Relaxed structures from a DFT study of these cases:
- MoCl5 adsorbed on a full inhibitor layer of trichloro(propyl)silane (bound by Si(nPr)Cl3 → SiC3H7Cl2* + Cl*; 1.7 per nm²) on bare TiN(100)
- the reaction [C3H7Cl2Si]* + MoCl5 → Cl* + [C3H7Cl2Si]MoCl4* at a full inhibitor layer of trichloro(propyl)silane (bound by Si(nPr)Cl3 → SiC3H7Cl2* + Cl*; 1.7 per nm²) on bare TiN(100)
- MoCl5 adsorbed on a full inhibitor layer of trichloro(propyl)silane (bound by Si(nPr)Cl3 → SiC3H7Cl2* + Cl*; 1.7 per nm²), less one molecule per cell, on bare TiN(100)
- the reaction MoCl5 → MoCl4* + Cl* at a full inhibitor layer of trichloro(propyl)silane (bound by Si(nPr)Cl3 → SiC3H7Cl2* + Cl*; 1.7 per nm²), less one molecule per cell, on bare TiN(100)

They can include metastable forms and reference structures, such as a clean host or a free molecule. Learned potentials proposed many of the starting structures, and made any amorphous part.

A slab (C6Cl6H14N80Si2Ti80), relaxed in r2SCAN+rVV10 with the first 80 atoms held:
188
Lattice="13.3585 0 0 0 13.3585 0 0 0 27.5" pbc="T T F"
N 0 0 6
N 6.679 0 6
Ti 4.676 0.668 6
Ti 11.355 0.668 6
N 2.672 1.336 6
N 9.351 1.336 6
Ti 0.668 2.004 6
Ti 7.347 2.004 6
N 5.343 2.672 6
N 12.023 2.672 6
Ti 3.34 3.34 6
Ti 10.019 3.34 6
N 1.336 4.008 6
N 8.015 4.008 6
Ti 6.011 4.676 6
Ti 12.691 4.676 6
N 4.008 5.343 6
N 10.687 5.343 6
Ti 2.004 6.011 6
Ti 8.683 6.011 6
N 0 6.679 6
N 6.679 6.679 6
Ti 4.676 7.347 6
Ti 11.355 7.347 6
N 2.672 8.015 6
N 9.351 8.015 6
Ti 0.668 8.683 6
Ti 7.347 8.683 6
N 5.343 9.351 6
N 12.023 9.351 6
Ti 3.34 10.019 6
Ti 10.019 10.019 6
N 1.336 10.687 6
N 8.015 10.687 6
Ti 6.011 11.355 6
Ti 12.691 11.355 6
N 4.008 12.023 6
N 10.687 12.023 6
Ti 2.004 12.691 6
Ti 8.683 12.691 6
Ti 0 0 8.112
Ti 6.679 0 8.112
N 4.676 0.668 8.112
N 11.355 0.668 8.112
Ti 2.672 1.336 8.112
Ti 9.351 1.336 8.112
N 0.668 2.004 8.112
N 7.347 2.004 8.112
Ti 5.343 2.672 8.112
Ti 12.023 2.672 8.112
N 3.34 3.34 8.112
N 10.019 3.34 8.112
Ti 1.336 4.008 8.112
Ti 8.015 4.008 8.112
N 6.011 4.676 8.112
N 12.691 4.676 8.112
Ti 4.008 5.343 8.112
Ti 10.687 5.343 8.112
N 2.004 6.011 8.112
N 8.683 6.011 8.112
Ti 0 6.679 8.112
Ti 6.679 6.679 8.112
N 4.676 7.347 8.112
N 11.355 7.347 8.112
Ti 2.672 8.015 8.112
Ti 9.351 8.015 8.112
N 0.668 8.683 8.112
N 7.347 8.683 8.112
Ti 5.343 9.351 8.112
Ti 12.023 9.351 8.112
N 3.34 10.019 8.112
N 10.019 10.019 8.112
Ti 1.336 10.687 8.112
Ti 8.015 10.687 8.112
N 6.011 11.355 8.112
N 12.691 11.355 8.112
Ti 4.008 12.023 8.112
Ti 10.687 12.023 8.112
N 2.004 12.691 8.112
N 8.683 12.691 8.112
N 6.677 0.004 10.248
Ti 4.65 0.693 10.224
Ti 11.341 0.658 10.233
Ti 0.695 2.001 10.22
Ti 7.349 2.017 10.242
N 5.346 2.669 10.229
N 12.024 2.668 10.243
Ti 3.35 3.323 10.237
Ti 9.999 3.328 10.232
N 1.338 4.009 10.247
Ti 6 4.654 10.23
Ti 12.683 4.678 10.223
N 10.685 5.346 10.243
Ti 2.018 6.006 10.235
Ti 8.679 5.992 10.229
N 0.002 6.677 10.242
N 6.682 6.679 10.242
Ti 4.679 7.338 10.225
Ti 11.361 7.375 10.218
N 2.669 8.014 10.242
N 9.35 8.018 10.246
Ti 0.648 8.684 10.217
Ti 7.354 8.703 10.23
N 5.345 9.351 10.24
Ti 3.341 10.014 10.223
Ti 10.037 10.037 10.235
N 1.334 10.69 10.242
Ti 12.668 11.334 10.229
Ti 6.02 11.354 10.224
N 4.009 12.025 10.24
N 10.691 12.025 10.23
Ti 2.01 12.709 10.216
Ti 8.707 12.681 10.229
N 13.356 13.354 10.248
N 2.67 1.337 10.27
N 9.348 1.332 10.251
N 8.009 4.006 10.254
N 4.009 5.337 10.253
N 12.022 9.352 10.27
N 8.023 10.691 10.253
Ti 0.015 0.008 12.239
Ti 12.015 2.673 12.232
Ti 1.336 4.004 12.244
Ti 10.684 5.341 12.234
Ti 0.001 6.682 12.238
Ti 6.686 6.69 12.234
Ti 2.677 8.014 12.233
Ti 9.355 8.02 12.24
Ti 5.343 9.354 12.235
Ti 1.329 10.678 12.232
Ti 4.001 12.027 12.234
Ti 6.678 13.356 12.236
N 4.68 0.655 12.349
N 11.372 0.678 12.347
Ti 9.343 1.342 12.32
N 0.65 2.009 12.336
N 7.344 1.993 12.346
Ti 5.338 2.646 12.335
N 3.327 3.341 12.326
Ti 8.015 4.016 12.324
N 6.014 4.694 12.286
Ti 4.008 5.359 12.316
N 11.35 7.33 12.332
N 0.685 8.677 12.332
N 10.02 10.01 12.326
Ti 8.001 10.688 12.316
Ti 10.717 12.019 12.337
N 1.999 12.672 12.33
N 8.668 12.696 12.288
N 10.025 3.344 12.379
N 12.689 4.676 12.379
N 1.999 6.015 12.382
N 8.688 6.024 12.365
N 4.679 7.359 12.365
N 7.347 8.682 12.38
N 3.338 10.018 12.379
N 6.001 11.359 12.365
N 12.707 11.361 12.351
Ti 2.663 1.332 12.466
Ti 12.026 9.339 12.468
Cl 2.567 1.289 14.813
Cl 12.052 9.238 14.811
Cl 9.282 0.957 14.922
Si 5.524 3.337 14.857
Cl 8.164 11.048 14.947
Si 10.038 12.226 14.87
Cl 7.593 4.143 14.953
Cl 4.326 5.189 14.952
H 5.677 0.644 15.972
C 5.325 2.68 16.6
C 10.625 12.078 16.644
H 7.086 1.429 16.658
H 11.517 12.717 16.715
C 6.004 1.318 16.773
H 4.247 2.585 16.767
H 10.984 11.049 16.756
H 5.708 3.405 17.326
H 9.267 0.091 17.62
H 8.759 11.775 17.68
C 9.633 12.428 17.756
C 5.695 0.681 18.122
H 4.621 0.514 18.232
H 6.2 13.077 18.23
H 6.018 1.326 18.941
C 10.254 12.289 19.142
H 10.606 11.269 19.311
H 11.11 12.957 19.254
H 9.533 12.531 19.925

A slab (C6Cl11H14MoN80Si2Ti80, net moment 0.9 μB), relaxed in r2SCAN+rVV10 with the first 80 atoms held:
194
Lattice="13.3585 0 0 0 13.3585 0 0 0 25" pbc="T T F"
N 0 0 6
N 6.679 0 6
Ti 4.676 0.668 6
Ti 11.355 0.668 6
N 2.672 1.336 6
N 9.351 1.336 6
Ti 0.668 2.004 6
Ti 7.347 2.004 6
N 5.343 2.672 6
N 12.023 2.672 6
Ti 3.34 3.34 6
Ti 10.019 3.34 6
N 1.336 4.008 6
N 8.015 4.008 6
Ti 6.011 4.676 6
Ti 12.691 4.676 6
N 4.008 5.343 6
N 10.687 5.343 6
Ti 2.004 6.011 6
Ti 8.683 6.011 6
N 0 6.679 6
N 6.679 6.679 6
Ti 4.676 7.347 6
Ti 11.355 7.347 6
N 2.672 8.015 6
N 9.351 8.015 6
Ti 0.668 8.683 6
Ti 7.347 8.683 6
N 5.343 9.351 6
N 12.023 9.351 6
Ti 3.34 10.019 6
Ti 10.019 10.019 6
N 1.336 10.687 6
N 8.015 10.687 6
Ti 6.011 11.355 6
Ti 12.691 11.355 6
N 4.008 12.023 6
N 10.687 12.023 6
Ti 2.004 12.691 6
Ti 8.683 12.691 6
Ti 0 0 8.112
Ti 6.679 0 8.112
N 4.676 0.668 8.112
N 11.355 0.668 8.112
Ti 2.672 1.336 8.112
Ti 9.351 1.336 8.112
N 0.668 2.004 8.112
N 7.347 2.004 8.112
Ti 5.343 2.672 8.112
Ti 12.023 2.672 8.112
N 3.34 3.34 8.112
N 10.019 3.34 8.112
Ti 1.336 4.008 8.112
Ti 8.015 4.008 8.112
N 6.011 4.676 8.112
N 12.691 4.676 8.112
Ti 4.008 5.343 8.112
Ti 10.687 5.343 8.112
N 2.004 6.011 8.112
N 8.683 6.011 8.112
Ti 0 6.679 8.112
Ti 6.679 6.679 8.112
N 4.676 7.347 8.112
N 11.355 7.347 8.112
Ti 2.672 8.015 8.112
Ti 9.351 8.015 8.112
N 0.668 8.683 8.112
N 7.347 8.683 8.112
Ti 5.343 9.351 8.112
Ti 12.023 9.351 8.112
N 3.34 10.019 8.112
N 10.019 10.019 8.112
Ti 1.336 10.687 8.112
Ti 8.015 10.687 8.112
N 6.011 11.355 8.112
N 12.691 11.355 8.112
Ti 4.008 12.023 8.112
Ti 10.687 12.023 8.112
N 2.004 12.691 8.112
N 8.683 12.691 8.112
Ti 4.648 0.678 10.22
Ti 11.362 0.654 10.217
N 9.351 1.33 10.245
Ti 0.688 1.97 10.214
Ti 7.349 2.024 10.228
N 5.346 2.668 10.221
N 12.025 2.667 10.24
Ti 3.351 3.322 10.215
Ti 9.999 3.325 10.231
N 1.337 4.007 10.243
N 8.012 4.006 10.245
Ti 6.006 4.657 10.221
Ti 12.682 4.67 10.224
N 10.688 5.342 10.236
Ti 2.023 6.024 10.223
Ti 8.688 5.985 10.224
N 0.004 6.682 10.24
N 6.679 6.679 10.241
Ti 4.661 7.368 10.226
Ti 11.366 7.369 10.206
N 9.348 8.014 10.239
Ti 0.67 8.706 10.237
Ti 7.343 8.706 10.22
Ti 10.04 10.03 10.215
Ti 5.991 11.333 10.226
Ti 12.69 11.354 10.233
N 10.691 12.024 10.22
Ti 8.699 12.683 10.215
N 6.677 13.357 10.245
N 2.67 1.332 10.27
N 4.012 5.342 10.253
N 2.667 8.021 10.277
N 5.339 9.348 10.274
N 12.027 9.355 10.27
N 1.338 10.695 10.282
N 8.018 10.691 10.251
N 4.003 12.023 10.277
Ti 2 12.692 10.253
N 0.001 13.353 10.274
Ti 3.341 10.013 10.374
Ti 6.702 0.004 12.229
Ti 12.015 2.678 12.236
Ti 1.332 4.011 12.231
Ti 10.684 5.335 12.23
Ti 6.701 6.669 12.228
Ti 13.343 6.666 12.232
Ti 9.355 8.013 12.228
N 4.691 0.684 12.323
N 11.338 0.68 12.261
Ti 9.342 1.338 12.317
N 0.657 2.025 12.3
N 7.354 1.991 12.335
Ti 5.359 2.643 12.322
N 3.342 3.359 12.275
Ti 8.021 4.012 12.326
N 6.024 4.688 12.276
Ti 4.024 5.325 12.309
N 1.992 5.974 12.326
N 4.685 7.32 12.311
N 11.347 7.317 12.303
N 0.645 8.673 12.321
N 7.387 8.669 12.324
N 10.01 10.013 12.291
Ti 8.022 10.7 12.319
N 6.032 11.359 12.315
N 12.667 11.357 12.331
Ti 10.706 12.008 12.312
N 1.995 12.72 12.341
N 8.673 12.697 12.267
N 10.027 3.339 12.373
N 12.688 4.672 12.382
N 8.693 6.018 12.36
Ti 2.658 7.958 12.432
Ti 5.394 9.313 12.429
N 3.338 10.025 12.369
Ti 1.252 10.71 12.414
Ti 4.05 12.094 12.4
Ti 13.338 0.054 12.486
Ti 2.656 1.372 12.482
Ti 11.985 9.312 12.484
Mo 3.402 9.908 14.392
Cl 12.989 0.339 14.763
Cl 2.676 1.714 14.764
Cl 11.723 9.105 14.781
Cl 1.238 10.807 14.844
Cl 4.281 12.109 14.843
Cl 9.347 0.964 14.882
Si 5.572 3.293 14.857
Cl 7.653 4.13 14.909
Cl 4.39 5.126 14.944
Cl 2.459 7.758 14.861
Cl 5.578 9.02 14.866
Cl 8.18 11.134 14.901
Si 10.134 12.234 14.86
H 6.102 0.688 15.907
C 5.46 2.639 16.607
C 10.644 11.914 16.64
H 11.734 11.988 16.684
C 6.253 1.338 16.779
H 7.322 1.565 16.801
H 4.396 2.463 16.795
H 10.406 10.853 16.772
H 10.886 1.302 17.146
H 5.794 3.403 17.317
H 8.961 13.008 17.485
C 9.997 12.765 17.744
H 4.794 0.304 17.997
C 5.852 0.573 18.033
C 10.777 0.682 18.037
H 6.43 13.01 18.135
H 11.782 0.442 18.39
H 9.941 12.165 18.658
H 10.282 1.279 18.805
H 6.015 1.177 18.929
